Relaxed crystal structures

Fe7Ni5 (Cmmm), relaxed in r2SCAN:
{"group": "Cmmm", "cell": {"a": 5.012, "b": 15.196, "c": 3.576}, "sites": [["Fe", "2a", 0, 0, 0], ["Fe", "4f", 0.25, 0.25, 0.5], ["Fe", "8q", 0.2515, 0.0862, 0.5], ["Ni", "2b", 0.5, 0, 0], ["Ni", "4i", 0, 0.1688, 0], ["Ni", "4i", 0, 0.3346, 0]]}
